Relaxed point defects in AlCuMo2O8 (P-1)

Each is one defect in a periodic cell, named by the atoms that it adds and removes. Nearby atoms may have rearranged, and its site needn't be the most stable one. Unless it was free, the lattice is the bulk crystal's, which may come from another functional.

Al in place of one O atom (Al5Cu4Mo8O31, charge -2, atomic moments summing to 0.6 μB), loosely relaxed in r2SCAN:
48
Lattice="5.3073 9.1531 0.4032 -2.3642 4.0271 -9.5092 -5.2972 9.1473 0.7495" pbc="T T T"
Al 0.247 8.551 -9.274
Al -2.41 13.178 -8.825
Al 2.914 13.153 -8.743
O -3.999 7.506 -8.594
O -4.657 10.072 -8.342
O -1.157 8.199 -8.136
O 0.732 10.003 -8.128
O -1.206 17.377 -8.037
O -2.083 5.359 -7.936
O -1.37 11.952 -7.774
O 1.363 12.726 -7.781
Mo -2.527 7.1 -7.719
O -3.861 12.758 -7.724
O -1.89 14.577 -7.68
O -3.88 16.627 -7.47
O -6.639 11.938 -7.369
Mo 0.254 11.461 -7.29
Mo -4.937 11.43 -7.237
Mo -2.186 16.238 -7.115
O -4.577 10.937 -5.596
O 0.366 11.204 -5.532
O -1.752 16.416 -5.422
Al -3.179 7.599 -5.272
Cu -1.137 7.099 -4.384
Cu -3.989 9.589 -4.186
Cu 1.499 10.763 -4.206
Cu -0.169 16.768 -4.165
O 0.182 6.65 -3.104
O 2.653 10.394 -2.871
O -3.189 10.47 -2.541
O -0.613 15.903 -2.406
Mo -0.006 6.299 -1.396
O -1.272 5.082 -1.167
Mo 2.646 10.641 -1.106
O 1.536 5.716 -0.776
Mo -2.81 10.641 -0.829
O 2.174 12.302 -0.776
Mo -0.222 15.462 -0.758
O 1.467 14.906 -0.659
O -0.445 7.769 -0.521
O 1.469 9.546 -0.387
O -1.116 10.269 -0.433
O 4.227 10.27 -0.429
O -3.144 12.273 -0.223
O -1.273 14.151 -0.185
O -3.837 9.518 0.058
O -0.436 16.876 0.289
Al 2.596 13.803 0.353

Al in place of one Cu atom (Al5Cu3Mo8O32, charge +2), loosely relaxed in r2SCAN:
48
Lattice="5.3073 9.1531 0.4032 -2.3642 4.0271 -9.5092 -5.2972 9.1473 0.7495" pbc="T T T"
Al -2.342 13.225 -8.873
Al 0.217 17.784 -8.681
O -1.895 5.487 -8.385
O -1.25 8.225 -8.288
O 0.731 9.993 -8.214
O -3.955 7.408 -8.068
O 1.476 12.783 -8.033
O -4.539 10 -7.948
O -1.303 12.001 -7.901
O -3.836 12.79 -7.835
Mo -2.317 7.004 -7.692
O -6.603 12.033 -7.737
O -1.878 14.616 -7.723
O -1.221 17.389 -7.581
Mo 0.348 11.55 -7.466
O -4.001 16.551 -7.504
Mo -4.968 11.573 -7.254
Mo -2.345 16.151 -7.013
O -2.082 6.868 -5.798
O 0.458 11.394 -5.717
O -4.889 11.509 -5.494
O -2.302 16.024 -5.254
Al -1.196 6.581 -4.461
Cu 1.475 11.166 -4.266
Cu -3.828 11.164 -4.093
Cu -1.173 15.74 -3.891
O -0.292 6.303 -3.133
O 2.494 10.939 -2.816
O -2.767 10.818 -2.692
O -0.042 15.457 -2.531
Mo -0.042 6.174 -1.24
Mo 2.6 10.782 -1.066
O 1.596 5.769 -0.869
Mo -2.687 10.754 -0.932
Mo -0.003 15.328 -0.772
O -1.107 4.953 -0.641
O 4.252 10.332 -0.63
O -0.463 7.692 -0.549
O 1.473 9.549 -0.5
O -3.819 9.537 -0.351
O -1.052 10.294 -0.448
O 2.218 12.34 -0.318
O 1.653 14.928 -0.279
O -3.117 12.327 -0.235
O -1.128 14.092 -0.203
O -0.468 16.864 -0.059
Al -2.565 13.695 0.9
Al -0.006 18.255 1.091

Al in place of one Cu atom (Al5Cu3Mo8O32, charge +1, atomic moments summing to 0.4 μB), loosely relaxed in r2SCAN:
48
Lattice="5.3073 9.1531 0.4032 -2.3642 4.0271 -9.5092 -5.2972 9.1473 0.7495" pbc="T T T"
Al -5.021 8.623 -8.995
Al -2.337 13.216 -8.922
O -1.907 5.51 -8.41
O 0.712 10.076 -8.34
O -1.179 8.234 -8.246
O 1.459 12.843 -8.087
O -3.877 7.484 -7.914
O -4.546 10.056 -7.899
O -1.315 12.049 -7.868
O -3.848 12.833 -7.874
O -1.896 14.638 -7.777
O -6.619 12.067 -7.714
Mo -2.23 7.006 -7.59
Mo 0.355 11.594 -7.514
O -3.945 16.64 -7.537
O -1.168 17.394 -7.512
Mo -4.974 11.637 -7.242
Mo -2.327 16.16 -7.012
O -1.935 6.745 -5.781
O 0.545 11.391 -5.776
O -4.887 11.614 -5.48
O -2.266 15.977 -5.255
Al -1.819 5.862 -4.295
Cu 1.505 11.26 -4.277
Cu -3.824 11.235 -4.093
Cu -1.117 15.723 -3.896
O -0.59 6.238 -3.121
O 2.457 11.083 -2.778
O -2.764 10.852 -2.707
O 0.039 15.466 -2.54
Mo -0.119 6.165 -1.329
O 1.536 5.694 -1.021
Mo -2.662 10.745 -0.953
Mo 2.628 10.797 -1.049
Mo 0.02 15.321 -0.772
O 4.297 10.321 -0.714
O -1.135 4.97 -0.581
O -0.424 7.707 -0.582
O 1.517 9.54 -0.51
O -1.011 10.307 -0.507
O -3.776 9.514 -0.362
O -1.158 14.109 -0.265
O -3.102 12.292 -0.226
O 2.279 12.298 -0.19
O 1.637 14.866 -0.22
O -0.419 16.861 -0.049
Al -5.288 9.143 0.681
Al -2.61 13.725 0.854

Al in place of one Mo atom (Al5Cu4Mo7O32, charge -3), loosely relaxed in r2SCAN:
48
Lattice="5.3073 9.1531 0.4032 -2.3642 4.0271 -9.5092 -5.2972 9.1473 0.7495" pbc="T T T"
Al -2.316 4.182 -9.38
Al 0.115 8.574 -9.217
Al -4.876 8.474 -9.07
O -1.797 5.456 -8.368
O -1.269 8.277 -8.263
O -3.967 7.33 -8.179
O 0.788 10.047 -8.125
O -4.51 10.05 -8.016
O 1.409 12.803 -8.005
O -1.343 11.988 -7.896
O -3.864 12.825 -7.849
O -1.873 14.578 -7.795
Al -2.312 6.989 -7.654
O -6.622 11.927 -7.711
O -1.211 17.386 -7.63
O -3.928 16.557 -7.508
Mo 0.31 11.573 -7.422
Mo -4.964 11.564 -7.275
Mo -2.29 16.132 -7.059
O -2.272 6.902 -5.896
O 0.394 11.486 -5.642
O -4.872 11.403 -5.501
O -2.184 16.017 -5.281
Cu -1.197 6.633 -4.56
Cu 1.471 11.165 -4.26
Cu -3.785 11.108 -4.12
Cu -1.146 15.736 -3.85
O -0.183 6.378 -3.087
O 2.542 10.812 -2.879
O -2.719 10.87 -2.711
O -0.166 15.445 -2.384
Mo -0.05 6.194 -1.338
Mo 2.614 10.756 -1.096
O 1.632 5.78 -0.947
Mo -2.672 10.747 -0.933
O -1.214 4.967 -0.849
O 4.259 10.333 -0.68
O -0.486 7.753 -0.584
Mo -0.055 15.341 -0.606
O 1.508 9.504 -0.514
O -1.011 10.345 -0.467
O 2.111 12.31 -0.469
O -3.783 9.495 -0.408
O -3.09 12.303 -0.272
O 1.583 14.865 -0.178
O -1.192 14.124 -0.04
O -0.438 16.915 0.088
Al -0.001 9.135 0.563

Al in place of one Mo atom (Al5Cu4Mo7O32, charge -2, atomic moments summing to 0.9 μB), loosely relaxed in r2SCAN:
48
Lattice="5.3073 9.1531 0.4032 -2.3642 4.0271 -9.5092 -5.2972 9.1473 0.7495" pbc="T T T"
Al -2.33 4.142 -9.385
Al 0.154 8.573 -9.213
Al -4.914 8.493 -9.075
Al -2.36 13.178 -8.93
O -1.81 5.436 -8.351
O -1.256 8.278 -8.254
O -3.972 7.359 -8.185
O 0.773 10.044 -8.125
O -4.509 10.048 -8.021
O 1.416 12.799 -7.985
O -1.344 11.992 -7.888
O -3.863 12.821 -7.854
Al -2.327 6.996 -7.771
O -1.874 14.587 -7.783
O -6.623 11.93 -7.703
O -1.217 17.391 -7.626
O -3.937 16.56 -7.492
Mo 0.307 11.571 -7.415
Mo -4.962 11.562 -7.277
Mo -2.294 16.139 -7.048
O -2.184 6.857 -5.98
O 0.395 11.463 -5.639
O -4.86 11.407 -5.506
O -2.194 16.025 -5.272
Cu -1.162 6.625 -4.613
Cu 1.478 11.145 -4.258
Cu -3.798 11.118 -4.105
Cu -1.17 15.745 -3.832
O -0.164 6.38 -3.127
O 2.548 10.809 -2.87
O -2.742 10.863 -2.692
O -0.165 15.456 -2.382
Mo -0.054 6.205 -1.35
Mo 2.615 10.755 -1.09
O 1.597 5.773 -0.927
Mo -2.678 10.75 -0.917
O -1.2 4.988 -0.846
O -0.474 7.745 -0.59
O 4.256 10.333 -0.649
Mo -0.056 15.341 -0.608
O 1.503 9.508 -0.507
O -1.018 10.333 -0.465
O 2.123 12.317 -0.467
O -3.79 9.506 -0.376
O -3.09 12.308 -0.245
O 1.587 14.867 -0.187
O -1.204 14.132 -0.042
O -0.442 16.912 0.09

Mo in place of one O atom (Al4Cu4Mo9O31, charge +2), loosely relaxed in r2SCAN:
48
Lattice="5.3073 9.1531 0.4032 -2.3642 4.0271 -9.5092 -5.2972 9.1473 0.7495" pbc="T T T"
Al 0.242 8.673 -9.131
Al 0.336 17.627 -8.683
O -4.856 10.237 -8.161
O 1.429 12.891 -8.168
O -3.796 7.37 -8.113
O 0.894 10.069 -8.082
Mo -5.553 14.632 -8.038
O -1.752 14.627 -7.957
O -1.142 8.505 -7.877
O -1.331 12.024 -7.927
O -3.904 13.203 -7.732
Mo -2.099 7.056 -7.603
O -1.2 17.328 -7.572
Mo 0.348 11.651 -7.492
O -6.61 12.743 -7.52
O -4.124 16.246 -7.404
Mo -5.021 11.769 -7.34
Mo -2.302 16.037 -7.097
O -1.958 6.383 -5.987
O 0.459 11.68 -5.751
O -4.879 11.481 -5.645
O -2.133 15.735 -5.392
Cu -1.063 6.35 -4.447
Cu 1.458 11.381 -4.311
Cu -4.083 11.354 -4.076
Cu -1.213 15.441 -3.902
O -0.141 6.331 -2.919
O 2.459 11.04 -2.882
O -3.12 11.216 -2.61
O -0.298 15.16 -2.403
Mo -0.055 6.226 -1.173
Mo 2.642 10.692 -1.176
Mo -2.577 10.895 -0.958
O 4.337 10.21 -0.883
O 1.603 5.795 -0.708
O 1.535 9.404 -0.679
O -0.92 10.425 -0.661
Mo -0.069 15.034 -0.677
O -1.144 4.978 -0.607
O -0.606 7.764 -0.452
O 1.576 14.544 -0.391
O -3.752 9.597 -0.254
O 2.285 12.128 -0.251
O -1.204 13.839 0.013
O -0.269 16.625 0.095
O -3.339 12.222 0.197
Al 0.098 9.178 0.471
Al -0.104 18.19 0.921

Mo in place of one O atom (Al4Cu4Mo9O31, charge -2), loosely relaxed in r2SCAN:
48
Lattice="5.3073 9.1531 0.4032 -2.3642 4.0271 -9.5092 -5.2972 9.1473 0.7495" pbc="T T T"
Al -4.803 8.498 -8.987
Al -2.515 13.234 -8.861
O -3.786 7.227 -8.182
O -1.067 8.368 -8.211
O 1.225 12.941 -8.237
O 0.877 10.121 -8.134
O -1.447 11.927 -7.965
O -4.613 10.051 -7.948
Mo -6.025 14.194 -7.758
Mo -1.984 6.85 -7.746
O -3.966 12.949 -7.729
O -1.875 14.55 -7.644
O -3.864 16.619 -7.554
O -1.051 17.279 -7.559
Mo 0.239 11.647 -7.544
O -6.781 12.178 -7.52
Mo -5.069 11.556 -7.083
Mo -2.268 16.14 -6.989
O -0.947 5.829 -6.45
O 0.319 11.725 -5.777
O -4.999 11.463 -5.325
O -2.265 16.1 -5.201
Cu -0.502 6.07 -4.735
Cu 1.242 11.333 -4.32
Cu -1.142 15.685 -3.866
Cu -4.183 11.01 -3.806
O -0.108 6.361 -3.007
O 2.166 10.923 -2.872
O 0.001 15.289 -2.541
O -3.178 10.716 -2.394
Mo -0.013 6.305 -1.243
Mo 2.453 10.806 -1.129
O 4.138 10.301 -0.947
O 1.675 6.06 -0.774
Mo 0.075 15.29 -0.755
O -1.051 5.015 -0.65
O -0.599 7.837 -0.585
Mo -2.727 10.939 -0.627
O 1.392 9.583 -0.452
O -1.019 10.486 -0.368
O 2.203 12.377 -0.386
O -3.044 12.688 -0.414
O -3.892 9.473 -0.207
O 1.683 14.89 -0.218
O -1.04 14.13 -0.084
O -0.51 16.834 -0.121
Al 2.678 4.685 0.198
Al 5.042 9.149 0.154

Mo in place of one O atom (Al4Cu4Mo9O31, charge -4), loosely relaxed in r2SCAN:
48
Lattice="5.3073 9.1531 0.4032 -2.3642 4.0271 -9.5092 -5.2972 9.1473 0.7495" pbc="T T T"
Al 0.195 8.533 -9.078
Al 2.902 13.236 -8.821
O -4.083 7.519 -8.451
O -4.562 10.127 -8.276
O -2.109 5.304 -7.966
O -1.12 8.205 -7.931
O 0.761 10 -7.933
O -1.41 11.965 -7.889
O 1.303 12.749 -7.921
O -1.842 14.586 -7.853
O -3.885 12.881 -7.848
O -1.249 17.485 -7.78
Mo -2.548 7.081 -7.517
O -6.673 11.926 -7.536
O -3.902 16.529 -7.444
Mo 0.205 11.538 -7.308
Mo -4.947 11.554 -7.3
Mo -2.2 16.161 -7.089
O -4.601 11.167 -5.625
O 0.28 11.511 -5.518
O -1.899 16.055 -5.361
Mo -3.072 7.329 -5.343
Cu -3.405 9.761 -4.715
Cu -0.099 15.722 -4.591
Cu -1.028 6.475 -4.342
Cu 1.448 11.14 -4.204
O 0.349 6.36 -3.02
O 2.614 10.721 -2.895
O -3.074 10.756 -2.598
O -0.594 15.587 -2.354
Mo -0.013 6.231 -1.309
O -1.291 5.032 -1.069
Mo 2.592 10.753 -1.105
Mo -2.801 10.761 -0.874
Mo -0.24 15.424 -0.663
O -0.5 7.806 -0.642
O 2.025 12.337 -0.61
O 1.488 5.752 -0.525
O 1.47 9.515 -0.538
O -1.094 10.351 -0.529
O 4.191 10.386 -0.492
O 1.461 14.91 -0.459
O -3.158 12.347 -0.163
O -3.876 9.58 -0.101
O -1.312 14.187 0.016
O -0.506 16.981 0.156
Al -0.06 9.182 0.553
Al 2.591 13.795 0.568

Mo in place of one O atom (Al4Cu4Mo9O31, charge -1, atomic moments summing to 0.9 μB), loosely relaxed in r2SCAN:
48
Lattice="5.3073 9.1531 0.4032 -2.3642 4.0271 -9.5092 -5.2972 9.1473 0.7495" pbc="T T T"
Al -4.849 8.441 -8.988
Al -2.524 13.161 -8.916
O -1.128 8.492 -8.246
O -3.837 7.191 -8.123
O 0.887 10.087 -8.097
O 1.328 12.904 -8.138
O -4.641 9.969 -7.911
O -1.403 11.941 -7.949
O -4.005 12.856 -7.821
Mo -2.008 7.009 -7.733
O -1.939 14.515 -7.696
Mo -5.826 14.571 -7.706
O -4.101 16.387 -7.617
O -1.213 17.24 -7.609
Mo 0.273 11.63 -7.502
O -6.674 12.624 -7.501
Mo -5.121 11.513 -7.149
Mo -2.397 16.071 -7.05
O -0.853 6.056 -6.448
O 0.362 11.651 -5.741
O -5.24 11.252 -5.398
O -2.301 15.985 -5.28
Cu -0.474 6.144 -4.713
Cu 1.335 11.286 -4.299
Cu -4.3 10.987 -3.896
Cu -1.206 15.654 -3.881
O -0.139 6.274 -2.971
O 2.286 10.899 -2.85
O -3.205 10.791 -2.509
O -0.094 15.32 -2.498
Mo -0.019 6.235 -1.219
Mo 2.496 10.741 -1.102
O 1.696 6.078 -0.785
O 4.171 10.257 -0.804
Mo -2.674 11.024 -0.788
Mo 0.113 15.277 -0.728
O -1.032 4.93 -0.605
O -0.627 7.769 -0.585
O 1.397 9.517 -0.481
O -3 12.76 -0.505
O -1.027 10.443 -0.439
O 2.187 12.289 -0.342
O 1.729 14.801 -0.267
O -3.873 9.765 -0.107
O -1 14.154 0.012
O -0.28 16.848 -0.018
Al 2.661 4.735 0.165
Al 5.164 9.159 0.282

Mo in place of one O atom (Al4Cu4Mo9O31, charge -3, atomic moments summing to 0.8 μB), loosely relaxed in r2SCAN:
48
Lattice="5.3073 9.1531 0.4032 -2.3642 4.0271 -9.5092 -5.2972 9.1473 0.7495" pbc="T T T"
Al 0.217 8.547 -9.153
Al 2.904 13.223 -8.772
O -4.035 7.504 -8.523
O -4.608 10.098 -8.287
O -1.125 8.272 -7.982
O 0.792 10.01 -8.03
O -2.125 5.32 -7.913
O -1.389 11.934 -7.876
O 1.315 12.746 -7.867
O -1.234 17.431 -7.864
O -3.864 12.826 -7.81
O -1.845 14.566 -7.822
Mo -2.501 7.117 -7.589
O -6.649 11.943 -7.462
O -3.907 16.553 -7.447
Mo -4.932 11.507 -7.269
Mo 0.228 11.499 -7.313
Mo -2.206 16.162 -7.114
O -4.566 11.095 -5.602
O 0.312 11.386 -5.529
Mo -3.155 7.542 -5.423
O -1.848 16.123 -5.392
Cu -3.45 9.886 -4.43
Cu -1.214 6.694 -4.31
Cu -0.202 15.985 -4.297
Cu 1.482 11.009 -4.215
O 0.23 6.438 -3.089
O 2.651 10.622 -2.897
O -3.097 10.661 -2.598
O -0.575 15.698 -2.385
Mo -0.027 6.24 -1.365
O -1.296 5.039 -1.107
Mo 2.613 10.706 -1.112
Mo -2.803 10.716 -0.859
O 1.504 5.731 -0.656
O 2.056 12.307 -0.662
Mo -0.225 15.431 -0.686
O -0.496 7.779 -0.618
O 1.469 9.501 -0.519
O -1.107 10.317 -0.491
O 4.202 10.337 -0.465
O 1.464 14.898 -0.507
O -3.155 12.317 -0.182
O -1.289 14.157 -0.068
O -3.867 9.565 -0.043
O -0.476 16.936 0.22
Al 2.598 13.772 0.503
Al -0.048 9.15 0.579

Mo in place of one Al atom (Al3Cu4Mo9O32, charge +3), loosely relaxed in r2SCAN:
48
Lattice="5.3073 9.1531 0.4032 -2.3642 4.0271 -9.5092 -5.2972 9.1473 0.7495" pbc="T T T"
O -1.859 5.446 -8.351
O -1.2 8.262 -8.176
O -3.96 7.434 -8.064
O 0.78 10.032 -8.149
O -4.51 10.025 -7.973
O 1.416 12.846 -8.015
O -1.362 11.942 -7.892
O -3.872 12.81 -7.854
O -1.877 14.574 -7.789
O -6.645 11.963 -7.697
O -1.191 17.382 -7.664
Mo -2.319 7.064 -7.589
O -3.964 16.574 -7.553
Mo 0.262 11.531 -7.424
Mo -4.908 11.548 -7.241
Mo -2.31 16.139 -7.088
O -2.216 6.912 -5.854
O 0.336 11.412 -5.686
O -4.763 11.452 -5.507
O -2.218 16.029 -5.338
Cu -1.175 6.654 -4.433
Cu 1.366 11.099 -4.274
Cu -3.724 11.239 -4.084
Cu -1.177 15.676 -3.927
O -0.134 6.3 -3.022
O 2.407 10.889 -2.851
O -2.692 10.921 -2.673
O -0.136 15.417 -2.505
Mo -0.043 6.193 -1.272
Mo 2.553 10.788 -1.118
Mo -2.617 10.803 -0.936
O 1.609 5.757 -0.804
Mo -0.036 15.267 -0.771
O -1.164 4.953 -0.693
O 4.291 10.371 -0.664
O -0.478 7.758 -0.572
O 1.518 9.524 -0.507
O -0.993 10.39 -0.468
O 2.156 12.309 -0.382
O -3.77 9.487 -0.344
O 1.606 14.901 -0.29
O -3.133 12.301 -0.209
O -1.154 14.071 -0.181
Mo 0 0.004 -0.002
O -0.495 16.888 -0.01
Al 2.654 4.579 0.202
Al -2.649 4.576 0.375
Al 0.006 9.153 0.574

Mo in place of one Al atom (Al3Cu4Mo9O32, charge +2, atomic moments summing to 0.9 μB), loosely relaxed in r2SCAN:
48
Lattice="5.3073 9.1531 0.4032 -2.3642 4.0271 -9.5092 -5.2972 9.1473 0.7495" pbc="T T T"
O -1.84 5.468 -8.325
O -1.201 8.265 -8.185
O 0.772 10.029 -8.157
O -3.961 7.438 -8.072
O -4.516 10.026 -7.976
O 1.366 12.855 -7.986
O -1.381 11.938 -7.902
O -3.873 12.819 -7.855
O -1.871 14.575 -7.778
O -1.19 17.381 -7.656
Mo -2.318 7.061 -7.588
O -6.641 11.971 -7.648
O -3.962 16.571 -7.542
Mo 0.255 11.535 -7.429
Mo -4.909 11.554 -7.24
Mo -2.31 16.138 -7.082
O -2.218 6.933 -5.847
O 0.322 11.413 -5.685
O -4.756 11.459 -5.503
O -2.226 16.033 -5.329
Cu -1.17 6.65 -4.435
Cu 1.36 11.111 -4.276
Cu -3.718 11.226 -4.082
Cu -1.182 15.679 -3.925
O -0.126 6.296 -3.03
O 2.399 10.881 -2.855
O -2.678 10.922 -2.675
O -0.135 15.395 -2.512
Mo -0.043 6.194 -1.277
Mo 2.554 10.781 -1.12
Mo -2.61 10.799 -0.931
O 1.608 5.762 -0.813
Mo -0.037 15.27 -0.772
O -1.164 4.954 -0.7
O 4.286 10.362 -0.713
O -0.484 7.759 -0.583
O 1.518 9.515 -0.505
O -0.974 10.396 -0.459
O -3.719 9.478 -0.374
O 2.162 12.307 -0.38
O 1.606 14.895 -0.283
O -3.126 12.304 -0.2
O -1.153 14.067 -0.171
Mo 0 0.003 -0.002
O -0.514 16.865 -0.036
Al 2.654 4.579 0.202
Al -2.649 4.576 0.375
Al 0.005 9.153 0.574

One Cu vacancy (Al8Cu7Mo16O64, charge -1), loosely relaxed in r2SCAN:
95
Lattice="8.2403 4.0329 -9.8555 -5.0128 8.6008 -9.1345 7.6716 5.126 9.9124" pbc="T T T"
Cu 1.757 10.625 -14.148
O 2.803 10.321 -12.733
Mo 8.21 10.222 -11.145
Mo 2.897 10.206 -10.973
O 7.202 5.213 -10.894
O 5.103 7.199 -10.667
O 7.076 8.993 -10.6
O 4.547 9.779 -10.52
O 1.776 8.969 -10.406
O 7.782 11.765 -10.421
O -0.752 9.79 -10.333
O 2.444 11.746 -10.257
O 7.23 14.373 -10.287
O -3.516 8.972 -10.225
O 4.412 13.534 -10.237
Al 8.252 4.056 -9.82
Al 5.603 8.587 -9.486
Al 0.292 8.601 -9.302
Al 8.238 13.201 -9.281
Al 2.971 13.183 -9.14
O 8.737 5.414 -8.675
O 3.414 5.43 -8.555
O 6.608 7.415 -8.476
O 9.427 8.256 -8.516
O 4.085 8.226 -8.413
O 1.33 7.407 -8.273
O 6.063 10.024 -8.349
O -1.195 8.222 -8.206
O 0.783 10.008 -8.152
O 9.295 12.012 -8.246
O 6.769 12.794 -8.163
O 3.988 11.994 -8.071
O 8.74 14.59 -8.101
Mo 8.276 6.993 -7.976
Mo 2.985 6.979 -7.838
Mo -2.311 6.982 -7.636
Mo 5.637 11.564 -7.617
Mo 0.365 11.568 -7.443
Mo 8.284 16.141 -7.406
O 8.312 6.882 -6.289
O 3.087 6.864 -6.076
O 11.025 11.473 -6.02
O -2.225 6.852 -5.877
O 5.716 11.429 -5.855
O 0.467 11.456 -5.684
O 8.363 16.028 -5.642
Cu 4.121 6.585 -4.648
Cu 12.078 11.163 -4.611
Cu -1.171 6.598 -4.456
Cu 6.777 11.16 -4.444
Cu 1.486 11.172 -4.247
O 2.517 1.744 -3.412
O 10.53 6.304 -3.334
O 5.128 6.299 -3.204
O 13.15 10.882 -3.211
O -0.103 6.316 -3.052
O 7.822 10.915 -3.017
O 2.535 10.894 -2.829
Mo 2.609 1.615 -1.651
Mo 10.573 6.195 -1.647
Mo 5.236 6.186 -1.445
Mo 13.229 10.771 -1.447
Mo 7.912 10.776 -1.259
Mo 2.623 10.778 -1.066
O 6.884 5.757 -1.001
O 2.175 3.158 -0.932
O 4.122 4.953 -0.864
O 10.115 7.776 -0.948
O 12.109 9.545 -0.871
O 1.617 5.76 -0.827
O 9.563 10.37 -0.803
O 4.817 7.745 -0.736
O 6.796 9.534 -0.69
O 4.274 10.348 -0.62
O 1.517 9.531 -0.501
O 7.469 12.321 -0.542
O 2.193 12.326 -0.351
Al 2.63 4.571 0.248
Al 10.603 9.134 0.195
Al 5.312 9.154 0.41
O 6.495 4.198 1.113
O 3.73 3.397 1.244
O 8.441 5.996 1.173
O 14.416 8.768 1.153
O 11.652 7.972 1.266
O 9.121 8.785 1.327
O 3.156 6.01 1.363
O 6.358 7.967 1.441
O 3.827 8.788 1.512
O 5.804 10.561 1.564
O 3.71 12.515 1.814
Mo 8.01 7.541 1.891
Mo 2.702 7.552 2.074
O 8.107 7.416 3.652
Cu 9.146 7.144 5.078
